Relaxed structures: Fm-3m Cu(111) on P6222 CrSi2(10-10)

10 cells of Cu(111) on 2 of CrSi2(10-10), with [1-21] along [1-210]; the film is strained by +0.0% and −0.2% in the plane and +0.1% along its normal. The learned potential PET-MAD placed the film on the substrate, for up to three pairs of terminations. DFT then relaxed up to 6 Å on each side of the interface, with the rest of the substrate held and the rest of the film rigid, and the same atoms of each slab alone.

The interface (Cr36Cu60Si72), relaxed in r2SCAN+rVV10:
168
Lattice="4.3608 0 0 0 12.6202 0 0 0 48" pbc="T T F"
Cr 1.11 0.028 6.858
Cr 1.11 6.338 6.858
Si 2.146 2.088 7.265
Si 2.146 8.398 7.265
Si 3.314 0.008 7.804
Si 0.892 4.188 7.764
Si 3.314 6.318 7.804
Si 0.892 10.498 7.764
Cr 4.338 2.137 8.62
Cr 4.338 8.447 8.62
Si 3.241 4.228 9.238
Si 1.125 6.266 9.162
Si 3.241 10.538 9.238
Si 1.125 12.576 9.162
Si 2.171 2.101 9.777
Si 2.171 8.411 9.777
Cr 1.088 4.21 10.511
Cr 3.277 6.309 10.493
Cr 1.088 10.52 10.511
Cr 3.277 12.619 10.493
Si 4.356 2.105 11.088
Si 4.356 8.415 11.088
Si 1.084 0.006 11.711
Si 3.279 4.206 11.734
Si 1.084 6.316 11.711
Si 3.279 10.516 11.734
Cr 2.18 2.103 12.362
Cr 2.18 8.414 12.362
Si 3.274 0 12.989
Si 1.087 4.207 12.989
Si 3.274 6.31 12.989
Si 1.087 10.517 12.989
Si 0 2.103 13.617
Si 0 8.414 13.617
Cr 1.09 0 14.25
Cr 3.271 4.207 14.25
Cr 1.09 6.31 14.25
Cr 3.271 10.517 14.25
Si 2.18 2.103 14.883
Si 2.18 8.414 14.883
Si 3.267 0 15.511
Si 1.093 4.207 15.511
Si 3.267 6.31 15.511
Si 1.093 10.517 15.511
Cr 0 2.103 16.138
Cr 0 8.414 16.138
Si 1.093 0 16.766
Si 3.267 4.207 16.766
Si 1.093 6.31 16.766
Si 3.267 10.517 16.766
Si 2.18 2.103 17.393
Si 2.18 8.414 17.393
Cr 3.271 0 18.027
Cr 1.09 4.207 18.027
Cr 3.271 6.31 18.027
Cr 1.09 10.517 18.027
Si 0 2.103 18.66
Si 0 8.414 18.66
Si 1.087 0 19.287
Si 3.274 4.207 19.287
Si 1.087 6.31 19.287
Si 3.274 10.517 19.287
Cr 2.18 2.103 19.915
Cr 2.18 8.414 19.915
Si 3.274 0 20.542
Si 1.087 4.207 20.542
Si 3.274 6.31 20.542
Si 1.087 10.517 20.542
Si 0 2.103 21.17
Si 0 8.414 21.17
Cr 1.09 0 21.803
Cr 3.271 4.207 21.803
Cr 1.09 6.31 21.803
Cr 3.271 10.517 21.803
Si 2.18 2.103 22.436
Si 2.18 8.414 22.436
Si 3.267 0 23.064
Si 1.093 4.207 23.064
Si 3.267 6.31 23.064
Si 1.093 10.517 23.064
Cr 4.356 2.117 23.678
Cr 0.002 8.435 23.68
Si 1.094 0.012 24.297
Si 3.266 4.187 24.337
Si 1.095 6.324 24.294
Si 3.271 10.502 24.344
Si 2.16 2.103 24.975
Si 2.175 8.41 24.977
Cr 3.27 0.008 25.512
Cr 3.273 6.317 25.488
Cr 1.085 4.195 25.586
Cr 1.107 10.508 25.605
Si 4.31 2.119 26.337
Si 4.34 8.399 26.317
Si 1.125 6.284 26.767
Si 1.084 12.617 26.759
Si 3.262 4.411 26.904
Si 3.315 10.676 26.921
Cr 2.136 2.044 27.522
Cr 2.173 8.311 27.542
Si 1.026 4.146 28.249
Si 1.115 10.485 28.286
Si 2.786 0.047 28.631
Si 2.765 6.379 28.788
Si 4.35 8.394 28.829
Si 4.204 2.081 28.887
Cr 3.168 4.171 29.193
Cr 3.281 10.515 29.227
Cu 1.591 1.918 30.458
Cu 1.2 7.058 30.715
Cu 1.461 11.96 30.702
Cu 1.221 4.533 30.82
Cu 1.247 9.546 30.797
Cu 3.728 0.589 30.863
Cu 3.388 5.791 31.036
Cu 3.417 8.345 30.99
Cu 3.695 3.026 31.172
Cu 3.578 10.839 31.421
Cu 2.05 0.666 32.816
Cu 1.964 3.173 32.883
Cu 4.159 4.464 33.034
Cu 1.938 5.723 32.985
Cu 4.159 6.972 33.017
Cu 1.957 8.212 32.955
Cu 4.24 1.874 33.12
Cu 1.911 10.726 33.06
Cu 4.166 9.43 33.163
Cu 4.258 12.098 33.188
Cu 2.68 1.925 35.032
Cu 2.673 4.436 35.039
Cu 0.515 3.198 35.074
Cu 0.506 5.699 35.078
Cu 2.691 6.956 35.059
Cu 0.523 8.193 35.107
Cu 2.667 9.471 35.096
Cu 0.498 10.742 35.133
Cu 2.669 12.027 35.054
Cu 0.54 0.677 35.151
Cu 3.406 0.652 37.138
Cu 1.226 1.914 37.138
Cu 3.406 3.176 37.138
Cu 1.226 4.438 37.138
Cu 3.406 5.7 37.138
Cu 1.226 6.962 37.138
Cu 3.406 8.224 37.138
Cu 1.226 9.486 37.138
Cu 3.406 10.748 37.138
Cu 1.226 12.01 37.138
Cu 1.954 0.645 39.171
Cu 4.135 1.907 39.171
Cu 1.954 3.169 39.171
Cu 4.135 4.431 39.171
Cu 1.954 5.693 39.171
Cu 4.135 6.955 39.171
Cu 1.954 8.217 39.171
Cu 4.135 9.479 39.171
Cu 1.954 10.741 39.171
Cu 4.135 12.003 39.171
Cu 0.499 0.645 41.201
Cu 2.679 1.907 41.201
Cu 0.499 3.17 41.201
Cu 2.679 4.431 41.201
Cu 0.499 5.694 41.201
Cu 2.679 6.955 41.201
Cu 0.499 8.217 41.201
Cu 2.679 9.48 41.201
Cu 0.499 10.742 41.201
Cu 2.679 12.004 41.201

The strained slab of Fm-3m Cu(111) alone (Cu60), relaxed in r2SCAN+rVV10:
60
Lattice="4.3608 0 0 0 12.6202 0 0 0 24" pbc="T T F"
Cu 3.441 0.644 6.88
Cu 1.261 1.906 6.881
Cu 3.441 3.168 6.88
Cu 1.261 4.43 6.88
Cu 3.441 5.693 6.88
Cu 1.261 6.955 6.88
Cu 3.441 8.217 6.88
Cu 1.261 9.479 6.881
Cu 3.442 10.741 6.88
Cu 1.261 12.002 6.881
Cu 1.977 0.645 8.916
Cu 4.157 1.907 8.915
Cu 1.977 3.169 8.915
Cu 4.157 4.431 8.915
Cu 1.977 5.693 8.915
Cu 4.157 6.955 8.915
Cu 1.977 8.217 8.915
Cu 4.157 9.479 8.915
Cu 1.976 10.741 8.916
Cu 4.157 12.003 8.915
Cu 0.503 0.645 10.963
Cu 2.684 1.907 10.963
Cu 0.503 3.169 10.963
Cu 2.684 4.431 10.963
Cu 0.503 5.693 10.963
Cu 2.684 6.955 10.963
Cu 0.503 8.217 10.963
Cu 2.684 9.479 10.963
Cu 0.503 10.741 10.963
Cu 2.684 12.003 10.963
Cu 3.405 0.645 13.017
Cu 1.224 1.907 13.017
Cu 3.405 3.169 13.017
Cu 1.224 4.431 13.017
Cu 3.405 5.693 13.017
Cu 1.224 6.955 13.017
Cu 3.405 8.217 13.017
Cu 1.224 9.479 13.017
Cu 3.405 10.742 13.017
Cu 1.224 12.004 13.017
Cu 1.953 0.639 15.051
Cu 4.133 1.901 15.051
Cu 1.953 3.163 15.051
Cu 4.133 4.425 15.051
Cu 1.953 5.687 15.051
Cu 4.133 6.949 15.051
Cu 1.953 8.211 15.051
Cu 4.133 9.473 15.051
Cu 1.953 10.735 15.051
Cu 4.133 11.997 15.051
Cu 0.497 0.639 17.08
Cu 2.677 1.901 17.08
Cu 0.497 3.163 17.08
Cu 2.677 4.425 17.08
Cu 0.497 5.687 17.08
Cu 2.677 6.949 17.08
Cu 0.497 8.211 17.08
Cu 2.677 9.473 17.08
Cu 0.497 10.735 17.08
Cu 2.677 11.997 17.08
